Relaxed structures from a DFT study of these cases:
- tetrakis(ethylmethylamido)hafnium adsorbed on a full inhibitor layer of pyridine (bound by pyridine → C5H4N* + ½ H2; 4.7 per nm²) on bare Cu(111)
- the reaction Hf(NEtMe)4 → C12H31HfN4* + H* (by C-H scission; Hf(NEtMe)4 = tetrakis(ethylmethylamido)hafnium) at a full inhibitor layer of pyridine (bound by pyridine → C5H4N* + ½ H2; 4.7 per nm²) on bare Cu(111)
- the reaction Hf(NEtMe)4 → Hf(NEtMe)3* + NEtMe* (Hf(NEtMe)4 = tetrakis(ethylmethylamido)hafnium) at a full inhibitor layer of pyridine (bound by pyridine → C5H4N* + ½ H2; 4.7 per nm²) on bare Cu(111)
- the reaction [C5H4N]* + Hf(NEtMe)4 → NEtMe* + [C5H4N]Hf(NEtMe)3* (Hf(NEtMe)4 = tetrakis(ethylmethylamido)hafnium) at a full inhibitor layer of pyridine (bound by pyridine → C5H4N* + ½ H2; 4.7 per nm²) on bare Cu(111)
- tetrakis(ethylmethylamido)hafnium adsorbed on a full inhibitor layer of pyridine (bound by pyridine → C5H4N* + ½ H2; 4.7 per nm²), less one molecule per cell, on bare Cu(111)
- the reaction Hf(NEtMe)4 → C12H31HfN4* + H* (by C-H scission; Hf(NEtMe)4 = tetrakis(ethylmethylamido)hafnium) at a full inhibitor layer of pyridine (bound by pyridine → C5H4N* + ½ H2; 4.7 per nm²), less one molecule per cell, on bare Cu(111)
- the reaction [C5H4N]* + Hf(NEtMe)4 → NEtMe* + [C5H4N]Hf(NEtMe)3* (Hf(NEtMe)4 = tetrakis(ethylmethylamido)hafnium) at a full inhibitor layer of pyridine (bound by pyridine → C5H4N* + ½ H2; 4.7 per nm²), less one molecule per cell, on bare Cu(111)
- the reaction Hf(NEtMe)4 → Hf(NEtMe)3* + NEtMe* (Hf(NEtMe)4 = tetrakis(ethylmethylamido)hafnium) at a full inhibitor layer of pyridine (bound by pyridine → C5H4N* + ½ H2; 4.7 per nm²), less one molecule per cell, on bare Cu(111)

They can include metastable forms and reference structures, such as a clean host or a free molecule. Learned potentials proposed many of the starting structures, and made any amorphous part.

A slab (C42Cu108H56HfN10), relaxed in r2SCAN+rVV10 with the first 54 atoms held:
217
Lattice="13.0813 0 0 -6.5407 11.3288 0 0 0 30" pbc="T T F"
Cu 2.907 0 6
Cu 7.267 0 6
Cu 11.628 0 6
Cu 0.727 1.259 6
Cu 5.087 1.259 6
Cu 9.448 1.259 6
Cu -1.454 2.518 6
Cu 2.907 2.518 6
Cu 7.267 2.518 6
Cu 0.727 3.776 6
Cu 5.087 3.776 6
Cu 9.448 3.776 6
Cu -1.454 5.035 6
Cu 2.907 5.035 6
Cu 7.267 5.035 6
Cu -3.634 6.294 6
Cu 0.727 6.294 6
Cu 5.087 6.294 6
Cu -1.454 7.553 6
Cu 2.907 7.553 6
Cu 7.267 7.553 6
Cu -3.634 8.811 6
Cu 0.727 8.811 6
Cu 5.087 8.811 6
Cu -5.814 10.07 6
Cu -1.453 10.07 6
Cu 2.907 10.07 6
Cu 1.454 0 8.056
Cu 5.814 0 8.056
Cu 10.174 0 8.056
Cu -0.727 1.259 8.056
Cu 3.634 1.259 8.056
Cu 7.994 1.259 8.056
Cu 1.454 2.518 8.056
Cu 5.814 2.518 8.056
Cu 10.174 2.518 8.056
Cu -0.727 3.776 8.056
Cu 3.634 3.776 8.056
Cu 7.994 3.776 8.056
Cu -2.907 5.035 8.056
Cu 1.454 5.035 8.056
Cu 5.814 5.035 8.056
Cu -0.727 6.294 8.056
Cu 3.634 6.294 8.056
Cu 7.994 6.294 8.056
Cu -2.907 7.553 8.056
Cu 1.454 7.553 8.056
Cu 5.814 7.553 8.056
Cu -5.087 8.811 8.056
Cu -0.727 8.811 8.056
Cu 3.634 8.811 8.056
Cu -2.907 10.07 8.056
Cu 1.454 10.07 8.056
Cu 5.814 10.07 8.056
Cu 2.172 1.245 10.049
Cu 8.699 7.532 10.048
Cu -0.005 0.015 10.099
Cu 8.715 0.011 10.145
Cu 6.549 1.239 10.057
Cu 10.903 1.249 10.147
Cu 4.364 2.482 10.147
Cu 8.744 2.501 10.101
Cu -2.18 3.775 10.056
Cu 6.522 3.774 10.133
Cu 0.011 5 10.112
Cu 4.358 4.997 10.095
Cu 8.703 5.022 10.14
Cu -2.222 6.287 10.093
Cu 2.176 6.271 10.072
Cu -0.011 7.541 10.065
Cu 4.367 7.553 10.112
Cu -2.177 8.812 10.105
Cu 2.175 8.805 10.066
Cu 6.521 8.788 10.14
Cu -4.399 10.05 10.075
Cu -0.018 10.065 10.123
Cu 4.375 10.062 10.12
Cu -2.163 11.309 10.103
Cu -0.007 2.514 10.17
Cu 2.184 3.759 10.153
Cu 6.516 6.269 10.15
Cu 7.298 2.47 12.039
Cu -3.63 11.261 12.041
Cu 2.93 2.384 12.143
Cu 9.497 3.796 12.133
Cu -1.466 5.106 12.079
Cu 2.882 5.106 12.141
Cu 0.699 6.333 12.111
Cu -1.453 7.525 12.109
Cu 2.846 7.574 12.082
Cu -3.67 8.812 12.06
Cu 0.724 8.783 12.099
Cu 2.885 10.015 12.098
Cu -5.804 10.088 12.134
Cu 11.68 0.032 12.169
Cu 9.424 1.137 12.235
Cu 5.164 1.176 12.167
Cu 0.784 1.256 12.182
Cu -1.467 2.618 12.177
Cu 5.076 3.634 12.221
Cu 7.238 4.908 12.215
Cu 5.024 6.262 12.154
Cu -3.632 6.367 12.189
Cu 7.301 7.534 12.159
Cu 5.075 8.724 12.224
Cu -1.524 9.931 12.249
Cu 0.715 11.297 12.206
Cu 0.697 3.893 12.261
C 1.832 2.054 13.817
C 10.324 3.037 13.816
C 4.128 5.531 13.798
C 8.175 6.761 13.83
C 6.143 0.317 13.862
C 5.58 10.701 13.943
N 4.533 4.245 14.047
N 9.771 1.811 14.079
N 1.171 3.227 14.088
N 7.64 5.521 14.075
N 5.494 9.343 14.079
N -1.205 10.564 14.119
H 2.779 0.34 14.7
H -1.983 4.829 14.701
H 3.35 7.314 14.686
H 0.172 8.296 14.74
H -4.139 8.54 14.748
H 7.152 1.977 14.761
C 2.252 1.266 14.904
C 10.678 3.85 14.907
C 3.679 6.301 14.884
C 8.546 7.546 14.935
C 6.526 1.114 14.953
H -0.658 1.213 15.009
C 12.346 0.135 15.098
H 2.452 9.183 15.092
C 9.6 1.378 15.327
C 0.915 3.603 15.341
C 4.474 3.732 15.278
C 7.507 5.055 15.315
H 5.643 7.666 15.265
C 5.664 8.748 15.264
C -1.629 10.283 15.348
H 9.193 0.378 15.433
H 4.75 2.692 15.373
H 7.101 4.055 15.412
H 1.199 7.022 15.353
H -1.71 7.222 15.402
H 0.407 4.555 15.455
H -2.265 9.41 15.45
C 0.734 7.98 15.637
C 1.787 9.024 15.946
C 6.1 0.821 16.242
C 1.975 1.647 16.207
C 10.459 3.424 16.209
C 3.684 5.799 16.175
H -0.923 5.877 16.221
C 8.376 7.08 16.23
H 1.296 9.978 16.153
C 5.915 10.858 16.34
C 9.914 2.164 16.428
C 1.283 2.831 16.435
C 4.084 4.482 16.377
C 7.855 5.807 16.43
C -1.265 6.914 16.361
C 5.857 9.472 16.429
C -1.272 11.054 16.448
N -0.177 7.788 16.748
H 2.406 8.746 16.81
H 2.293 1.024 17.038
H 10.707 4.069 17.046
H 3.361 6.418 17.007
H 6.404 1.446 17.077
H -2.057 6.906 17.113
H -4.438 7.705 17.076
H 12.608 0.134 17.229
H 9.741 1.788 17.429
H 1.045 3.166 17.437
H 4.073 4.026 17.359
H 7.716 5.397 17.423
H 5.974 8.953 17.373
H -1.643 10.798 17.432
H 1.819 11.105 17.752
H 0.896 5.495 17.872
Hf 0.073 8.327 18.696
H 2.394 5.182 18.758
H -1.478 5.513 18.846
H 3.613 9.743 18.801
C 1.889 11.047 18.84
H 10.566 0.132 18.855
C 1.35 5.513 18.866
H -3.417 9.483 19.109
H 8.175 0.723 19.217
H -3.511 6.989 19.196
C 3.328 10.707 19.228
N 0.918 10.087 19.331
N 1.284 6.848 19.422
H 0.836 4.757 19.48
N -1.802 8.164 19.53
H -1.89 10.273 19.542
C -1.906 5.704 19.833
C -2.523 9.404 19.751
C -2.638 7.032 19.874
H -2.591 4.885 20.063
H 3.449 10.649 20.311
H 3.14 6.632 20.37
H -1.088 5.688 20.554
C 2.127 7.004 20.598
C 0.63 10.282 20.745
H 2.237 8.071 20.813
H -2.867 9.498 20.794
H -3.061 7.176 20.884
H 0.132 11.246 20.93
H -0.042 9.498 21.12
H 1.53 10.251 21.374
H 1.497 5.221 21.683
C 1.606 6.295 21.846
H 0.63 6.695 22.131
H 2.291 6.435 22.685

A slab (C42Cu108H56HfN10), relaxed in r2SCAN+rVV10 with the first 54 atoms held:
217
Lattice="13.0813 0 0 -6.5407 11.3288 0 0 0 30" pbc="T T F"
Cu 2.907 0 6
Cu 7.267 0 6
Cu 11.628 0 6
Cu 0.727 1.259 6
Cu 5.087 1.259 6
Cu 9.448 1.259 6
Cu -1.454 2.518 6
Cu 2.907 2.518 6
Cu 7.267 2.518 6
Cu 0.727 3.776 6
Cu 5.087 3.776 6
Cu 9.448 3.776 6
Cu -1.454 5.035 6
Cu 2.907 5.035 6
Cu 7.267 5.035 6
Cu -3.634 6.294 6
Cu 0.727 6.294 6
Cu 5.087 6.294 6
Cu -1.454 7.553 6
Cu 2.907 7.553 6
Cu 7.267 7.553 6
Cu -3.634 8.811 6
Cu 0.727 8.811 6
Cu 5.087 8.811 6
Cu -5.814 10.07 6
Cu -1.453 10.07 6
Cu 2.907 10.07 6
Cu 1.454 0 8.056
Cu 5.814 0 8.056
Cu 10.174 0 8.056
Cu -0.727 1.259 8.056
Cu 3.634 1.259 8.056
Cu 7.994 1.259 8.056
Cu 1.454 2.518 8.056
Cu 5.814 2.518 8.056
Cu 10.174 2.518 8.056
Cu -0.727 3.776 8.056
Cu 3.634 3.776 8.056
Cu 7.994 3.776 8.056
Cu -2.907 5.035 8.056
Cu 1.454 5.035 8.056
Cu 5.814 5.035 8.056
Cu -0.727 6.294 8.056
Cu 3.634 6.294 8.056
Cu 7.994 6.294 8.056
Cu -2.907 7.553 8.056
Cu 1.454 7.553 8.056
Cu 5.814 7.553 8.056
Cu -5.087 8.811 8.056
Cu -0.727 8.811 8.056
Cu 3.634 8.811 8.056
Cu -2.907 10.07 8.056
Cu 1.454 10.07 8.056
Cu 5.814 10.07 8.056
Cu 2.171 1.24 10.049
Cu 8.701 7.529 10.046
Cu 8.714 0.01 10.138
Cu 13.075 0.008 10.096
Cu 6.546 1.238 10.052
Cu 10.902 1.244 10.147
Cu 4.362 2.48 10.144
Cu 8.744 2.498 10.098
Cu 2.18 3.752 10.143
Cu 6.518 3.771 10.129
Cu 10.899 3.77 10.058
Cu 0.005 4.997 10.106
Cu 4.354 4.992 10.091
Cu 8.7 5.018 10.137
Cu -2.223 6.283 10.091
Cu 2.172 6.265 10.067
Cu 6.515 6.267 10.146
Cu -0.012 7.535 10.061
Cu 4.364 7.546 10.103
Cu -2.176 8.809 10.107
Cu 2.174 8.801 10.06
Cu 6.524 8.783 10.133
Cu -4.399 10.047 10.074
Cu -0.02 10.062 10.118
Cu 4.375 10.057 10.113
Cu -2.164 11.304 10.103
Cu -0.01 2.507 10.16
Cu 7.296 2.473 12.035
Cu -3.63 11.257 12.047
Cu 2.929 2.378 12.141
Cu 9.493 3.795 12.133
Cu -1.47 5.1 12.081
Cu 2.873 5.093 12.128
Cu 0.695 6.327 12.107
Cu 5.018 6.256 12.146
Cu -1.449 7.523 12.109
Cu 2.842 7.564 12.071
Cu -3.668 8.812 12.06
Cu 0.721 8.78 12.085
Cu 2.887 10.011 12.083
Cu -5.804 10.083 12.134
Cu 11.68 0.023 12.173
Cu 9.427 1.135 12.231
Cu 0.785 1.246 12.169
Cu 5.162 1.174 12.159
Cu -1.472 2.61 12.171
Cu 5.071 3.633 12.231
Cu 0.684 3.884 12.24
Cu 7.225 4.91 12.211
Cu -3.628 6.364 12.178
Cu 7.311 7.527 12.156
Cu 5.076 8.709 12.204
Cu 0.712 11.298 12.189
Cu -1.521 9.93 12.267
C 6.141 0.333 13.847
C 1.839 2.057 13.814
C 10.279 3.064 13.83
C 4.111 5.55 13.788
C 8.23 6.729 13.823
C 5.602 10.658 13.933
N 9.774 1.811 14.074
N 1.141 3.214 14.057
N 4.516 4.266 14.055
N 7.625 5.521 14.069
N 5.51 9.298 14.056
N -1.191 10.579 14.143
H 3.271 7.326 14.636
H 1.829 9.185 14.556
H 2.801 0.377 14.746
H 7.149 2.025 14.689
H -3.982 8.46 14.741
H -2.069 4.86 14.752
C 6.535 1.161 14.913
C 2.245 1.292 14.922
C 10.632 3.859 14.935
C 3.602 6.317 14.851
C 8.649 7.49 14.929
H -0.628 1.154 15.02
H -0.3 8.073 15.021
C 12.377 0.076 15.096
H 5.664 7.605 15.218
C 5.69 8.687 15.231
C 9.646 1.338 15.313
C 0.834 3.595 15.296
C 4.413 3.758 15.286
C 7.464 5.065 15.31
H 0.992 6.932 15.289
H 9.269 0.324 15.401
H 4.7 2.723 15.398
H 6.994 4.093 15.407
H 0.288 4.527 15.375
C -1.579 10.318 15.391
H -2.202 9.439 15.525
C 1.562 8.988 15.601
C 0.553 7.862 15.685
H 1.151 9.906 16.026
C 3.546 5.814 16.14
H 2.48 8.746 16.144
C 6.141 0.891 16.214
C 1.925 1.681 16.214
C 10.469 3.384 16.229
C 8.462 7.029 16.224
C 5.953 10.784 16.33
C 9.976 2.099 16.427
C 1.193 2.848 16.41
C 3.961 4.504 16.363
C 7.863 5.79 16.424
C 5.896 9.396 16.402
H -1.766 6.762 16.528
C -1.205 11.113 16.467
H -0.456 5.61 16.85
H 6.448 1.544 17.024
H 3.165 6.424 16.954
N 0.094 7.655 17.045
H 2.237 1.076 17.059
H 10.723 4.01 17.079
C -0.875 6.58 17.149
H -4.313 7.633 17.072
H 12.643 0.049 17.226
H 3.908 4.05 17.345
H 6.018 8.864 17.338
H 9.862 1.682 17.42
H 0.916 3.187 17.401
H 7.705 5.387 17.417
H -1.531 10.866 17.469
H 3.242 10.479 17.683
H -2.385 8.668 17.913
H -1.23 6.461 18.187
H 1.267 5.441 18.341
H 3.27 8.871 18.382
H 8.037 0.738 18.468
C 3.049 9.921 18.614
Hf 0.465 8.363 18.901
C -2.583 8.87 18.967
H -3.115 9.834 19.025
N 1.642 10.023 18.977
H 2.789 5.285 19.221
C 7.767 0.047 19.28
C 1.721 5.538 19.329
H -3.284 8.102 19.333
H 6.683 0.089 19.406
H 5.052 10.202 19.376
N -1.352 8.893 19.733
C 4.023 10.399 19.687
N 1.555 6.886 19.838
H 10.476 0.144 19.865
H 1.275 4.771 19.978
H 8.221 0.438 20.202
H 3.847 9.883 20.633
H 3.452 7.002 20.73
C 2.389 7.134 21.003
C -1.631 9.229 21.116
H -2.122 10.217 21.162
H 2.279 8.184 21.292
H -2.358 8.517 21.543
H 0.353 9.958 21.594
H 2.319 5.201 22.004
H 0.078 8.256 22.003
C -0.383 9.245 21.977
C 2.089 6.247 22.21
H 1.035 6.309 22.487
H -0.62 9.528 23.003
H 2.69 6.554 23.069

A slab (C30Cu108H24N6), relaxed in r2SCAN+rVV10 with the first 54 atoms held:
168
Lattice="13.0813 0 0 -6.5407 11.3288 0 0 0 25" pbc="T T F"
Cu 2.907 0 6
Cu 7.267 0 6
Cu 11.628 0 6
Cu 0.727 1.259 6
Cu 5.087 1.259 6
Cu 9.448 1.259 6
Cu -1.454 2.518 6
Cu 2.907 2.518 6
Cu 7.267 2.518 6
Cu 0.727 3.776 6
Cu 5.087 3.776 6
Cu 9.448 3.776 6
Cu -1.454 5.035 6
Cu 2.907 5.035 6
Cu 7.267 5.035 6
Cu -3.634 6.294 6
Cu 0.727 6.294 6
Cu 5.087 6.294 6
Cu -1.454 7.553 6
Cu 2.907 7.553 6
Cu 7.267 7.553 6
Cu -3.634 8.811 6
Cu 0.727 8.811 6
Cu 5.087 8.811 6
Cu -5.814 10.07 6
Cu -1.453 10.07 6
Cu 2.907 10.07 6
Cu 1.454 0 8.056
Cu 5.814 0 8.056
Cu 10.174 0 8.056
Cu -0.727 1.259 8.056
Cu 3.634 1.259 8.056
Cu 7.994 1.259 8.056
Cu 1.454 2.518 8.056
Cu 5.814 2.518 8.056
Cu 10.174 2.518 8.056
Cu -0.727 3.776 8.056
Cu 3.634 3.776 8.056
Cu 7.994 3.776 8.056
Cu -2.907 5.035 8.056
Cu 1.454 5.035 8.056
Cu 5.814 5.035 8.056
Cu -0.727 6.294 8.056
Cu 3.634 6.294 8.056
Cu 7.994 6.294 8.056
Cu -2.907 7.553 8.056
Cu 1.454 7.553 8.056
Cu 5.814 7.553 8.056
Cu -5.087 8.811 8.056
Cu -0.727 8.811 8.056
Cu 3.634 8.811 8.056
Cu -2.907 10.07 8.056
Cu 1.454 10.07 8.056
Cu 5.814 10.07 8.056
Cu 8.696 7.531 10.046
Cu -0.001 0.016 10.098
Cu 8.716 0.011 10.135
Cu 2.175 1.248 10.053
Cu 6.547 1.243 10.06
Cu 10.904 1.249 10.146
Cu 8.743 2.503 10.102
Cu 6.52 3.776 10.141
Cu 10.9 3.772 10.061
Cu 0.009 5 10.111
Cu 4.357 4.997 10.098
Cu 8.702 5.019 10.144
Cu -2.222 6.283 10.089
Cu 2.173 6.27 10.07
Cu -0.011 7.54 10.062
Cu 4.365 7.549 10.11
Cu -2.181 8.808 10.094
Cu 2.176 8.804 10.064
Cu 6.526 8.791 10.139
Cu -4.398 10.055 10.078
Cu -0.017 10.064 10.112
Cu 4.376 10.063 10.119
Cu -2.162 11.314 10.106
Cu -0.006 2.512 10.171
Cu 4.369 2.484 10.161
Cu 2.183 3.759 10.151
Cu 6.513 6.271 10.16
Cu 7.299 2.479 12.046
Cu -3.627 11.268 12.047
Cu 2.934 2.394 12.147
Cu 9.497 3.798 12.149
Cu -1.469 5.101 12.083
Cu 2.873 5.102 12.137
Cu 0.693 6.333 12.111
Cu -1.452 7.518 12.1
Cu 2.841 7.574 12.08
Cu -3.673 8.816 12.052
Cu 0.724 8.782 12.093
Cu 2.882 10.015 12.093
Cu -5.804 10.101 12.145
Cu 11.685 0.034 12.169
Cu 9.42 1.133 12.217
Cu 5.166 1.185 12.198
Cu 0.793 1.264 12.191
Cu -1.47 2.613 12.179
Cu 5.079 3.654 12.243
Cu 7.236 4.922 12.226
Cu 5.008 6.264 12.17
Cu -3.629 6.367 12.176
Cu 7.303 7.541 12.165
Cu 5.07 8.719 12.205
Cu -1.519 9.922 12.207
Cu 0.709 11.303 12.182
Cu 0.688 3.888 12.255
C 1.862 2.092 13.832
C 10.294 3.03 13.837
C 4.043 5.536 13.811
C 8.21 6.785 13.827
C 6.013 0.332 13.858
C 5.653 10.669 13.919
N 5.531 9.312 14.048
N 9.775 1.779 14.06
N 1.16 3.245 14.086
N 4.552 4.288 14.077
N 7.659 5.553 14.08
N -1.14 10.453 14.08
H 2.876 0.428 14.744
H 3.106 7.264 14.682
H -3.993 8.524 14.73
H 7.019 1.963 14.816
H -2.027 4.797 14.792
C 2.312 1.337 14.931
C 3.531 6.286 14.888
C 8.671 7.54 14.922
C 6.511 1.018 14.978
H -0.552 1.166 14.999
C 10.66 3.798 14.956
C 12.438 0.089 15.079
H 5.629 7.62 15.218
C 5.688 8.702 15.226
C 9.641 1.283 15.288
C 0.894 3.639 15.332
C 4.555 3.797 15.318
C 7.584 5.07 15.319
C -1.255 9.928 15.297
H 9.256 0.27 15.354
H 4.923 2.784 15.43
H 7.164 4.077 15.423
H 0.354 4.574 15.431
H -1.726 8.951 15.354
C 2.026 1.735 16.228
C 10.491 3.3 16.241
C 3.586 5.8 16.184
C 8.572 7.05 16.215
C 6.379 0.492 16.256
C 6.002 10.798 16.315
C 9.977 2.02 16.416
C 1.296 2.901 16.437
C 4.109 4.529 16.406
C 8.019 5.79 16.423
C 5.911 9.413 16.393
C -0.784 10.588 16.426
H 3.215 6.397 17.01
H 6.773 1.032 17.112
H 2.37 1.142 17.07
H 10.759 3.906 17.101
H -4.165 7.645 17.055
H 12.71 0.064 17.208
H 6.019 8.884 17.332
H 9.852 1.587 17.401
H 1.057 3.25 17.434
H 4.146 4.095 17.397
H 7.93 5.363 17.414
H -0.894 10.137 17.404

A slab (C42Cu108H56HfN10), relaxed in r2SCAN+rVV10 with the first 54 atoms held:
217
Lattice="13.0813 0 0 -6.5407 11.3288 0 0 0 30" pbc="T T F"
Cu 2.907 0 6
Cu 7.267 0 6
Cu 11.628 0 6
Cu 0.727 1.259 6
Cu 5.087 1.259 6
Cu 9.448 1.259 6
Cu -1.454 2.518 6
Cu 2.907 2.518 6
Cu 7.267 2.518 6
Cu 0.727 3.776 6
Cu 5.087 3.776 6
Cu 9.448 3.776 6
Cu -1.454 5.035 6
Cu 2.907 5.035 6
Cu 7.267 5.035 6
Cu -3.634 6.294 6
Cu 0.727 6.294 6
Cu 5.087 6.294 6
Cu -1.454 7.553 6
Cu 2.907 7.553 6
Cu 7.267 7.553 6
Cu -3.634 8.811 6
Cu 0.727 8.811 6
Cu 5.087 8.811 6
Cu -5.814 10.07 6
Cu -1.453 10.07 6
Cu 2.907 10.07 6
Cu 1.454 0 8.056
Cu 5.814 0 8.056
Cu 10.174 0 8.056
Cu -0.727 1.259 8.056
Cu 3.634 1.259 8.056
Cu 7.994 1.259 8.056
Cu 1.454 2.518 8.056
Cu 5.814 2.518 8.056
Cu 10.174 2.518 8.056
Cu -0.727 3.776 8.056
Cu 3.634 3.776 8.056
Cu 7.994 3.776 8.056
Cu -2.907 5.035 8.056
Cu 1.454 5.035 8.056
Cu 5.814 5.035 8.056
Cu -0.727 6.294 8.056
Cu 3.634 6.294 8.056
Cu 7.994 6.294 8.056
Cu -2.907 7.553 8.056
Cu 1.454 7.553 8.056
Cu 5.814 7.553 8.056
Cu -5.087 8.811 8.056
Cu -0.727 8.811 8.056
Cu 3.634 8.811 8.056
Cu -2.907 10.07 8.056
Cu 1.454 10.07 8.056
Cu 5.814 10.07 8.056
Cu 2.173 1.249 10.04
Cu 8.699 7.533 10.042
Cu -0.001 0.013 10.093
Cu 8.717 0.013 10.148
Cu 6.552 1.245 10.057
Cu 10.911 1.24 10.142
Cu 4.363 2.485 10.134
Cu 8.75 2.504 10.097
Cu -2.177 3.776 10.057
Cu 6.518 3.775 10.128
Cu 4.346 4.999 10.092
Cu 8.695 5.022 10.124
Cu -2.211 6.289 10.106
Cu 2.145 6.273 10.109
Cu 0.007 7.511 10.072
Cu 4.361 7.541 10.1
Cu -2.175 8.816 10.099
Cu 2.173 8.801 10.068
Cu 6.527 8.788 10.132
Cu -4.401 10.055 10.075
Cu -0.013 10.075 10.108
Cu 4.378 10.056 10.112
Cu -2.152 11.307 10.115
Cu -0.003 2.524 10.157
Cu 2.174 3.761 10.155
Cu 0.02 5.013 10.162
Cu 6.507 6.271 10.155
Cu 7.315 2.491 12.037
Cu -3.688 8.831 12.046
Cu -3.627 11.273 12.029
Cu 2.929 2.4 12.133
Cu -1.455 2.593 12.143
Cu 9.484 3.824 12.114
Cu -1.477 5.076 12.096
Cu 2.86 5.084 12.139
Cu -1.482 7.532 12.102
Cu 2.844 7.571 12.076
Cu 0.76 8.823 12.083
Cu 2.899 10.026 12.094
Cu 7.274 0.005 12.207
Cu 11.685 0.001 12.181
Cu 0.786 1.245 12.15
Cu 5.182 1.198 12.166
Cu 9.47 1.158 12.22
Cu 5.078 3.638 12.199
Cu 7.211 4.935 12.207
Cu 4.993 6.245 12.164
Cu -3.645 6.379 12.165
Cu 7.3 7.537 12.154
Cu 5.066 8.693 12.185
Cu -5.813 10.097 12.156
Cu 0.705 3.816 12.309
Cu -1.545 9.991 12.343
Cu 0.656 6.332 12.354
H -0.651 8.693 12.917
C 1.902 1.946 13.806
C 4.101 5.49 13.807
C 8.254 6.733 13.817
C 6.169 0.471 13.888
C 10.131 3.203 13.85
C 5.716 10.574 13.902
N 9.88 1.87 14.035
N 4.523 4.203 14.025
N 5.569 9.217 14.03
N 7.587 5.559 14.068
N 1.154 3.032 14.186
N -1.216 10.778 14.222
C 0.209 6.209 14.323
H 2.972 0.221 14.502
H -0.489 5.382 14.471
H 7.404 2.035 14.693
H 1.18 5.885 14.708
H 3.245 7.221 14.73
H -3.898 8.439 14.728
C 2.394 1.086 14.806
H -1.308 7.665 14.76
H 0.321 8.307 14.82
C 6.753 1.204 14.94
H -2.573 5.062 14.851
C 3.608 6.214 14.905
C 8.674 7.499 14.919
H -0.458 1.053 14.994
C 10.353 3.997 14.985
C -0.278 7.436 15.087
C 5.974 11.308 15.068
C 4.446 3.643 15.234
H 5.665 7.517 15.187
C 5.736 8.597 15.2
H 9.671 0.264 15.286
C 9.874 1.325 15.252
H 4.753 2.608 15.301
C 7.37 5.136 15.311
H 6.868 4.182 15.414
C 0.882 3.237 15.479
C -1.478 10.472 15.492
H 3.234 9.505 15.556
H 0.273 4.1 15.706
H -2.163 9.646 15.656
H 1.484 9.579 15.744
C 2.143 1.324 16.147
C 3.581 5.66 16.175
C 8.414 7.08 16.216
C 6.501 0.88 16.264
C 10.312 3.441 16.256
C 4.006 4.346 16.344
C 2.417 9.339 16.259
C 6.067 10.682 16.302
C 10.089 2.078 16.396
C 7.755 5.874 16.423
C 5.97 9.298 16.372
C 1.357 2.415 16.492
N -0.268 7.309 16.546
H 2.426 8.265 16.489
C -0.905 11.157 16.557
H -0.851 5.266 16.717
H -2.194 6.419 16.654
H 2.539 0.656 16.906
H 3.207 6.23 17.021
C -1.167 6.27 17.017
H 6.966 1.449 17.064
H 10.44 4.062 17.135
H -4.37 7.692 17.06
H 6.231 11.27 17.199
H 3.977 3.856 17.31
H 6.067 8.762 17.309
H 2.396 11.225 17.273
H 10.08 1.606 17.37
H 7.542 5.503 17.418
H 1.111 2.64 17.523
C 2.556 10.166 17.521
H -1.132 10.876 17.579
H -2.484 8.639 17.852
H 3.584 10.095 17.918
H -1.225 6.257 18.121
H 0.878 4.987 18.163
Hf 0.416 8.093 18.294
N 1.589 9.756 18.508
H 2.485 4.817 18.848
C -2.526 8.666 18.945
C 1.484 5.23 19.038
H 3.977 7.89 19.033
H -2.999 9.618 19.225
N 1.509 6.659 19.262
H -3.207 7.859 19.268
H 7.91 0.338 19.394
H 4.231 6.173 19.378
N -1.198 8.508 19.494
C 1.601 10.621 19.661
C 3.898 7.122 19.806
H 1.071 4.686 19.902
H 2.587 10.63 20.155
C 2.456 7.039 20.302
H 0.862 10.301 20.398
H 4.581 7.378 20.621
H 2.178 8.017 20.711
C -1.191 8.362 20.937
H 2.389 6.328 21.141
H -1.78 7.475 21.231
H -0.163 8.157 21.257
H -1.176 10.476 21.43
H -2.779 9.742 21.499
C -1.722 9.571 21.704
H -1.617 9.417 22.779
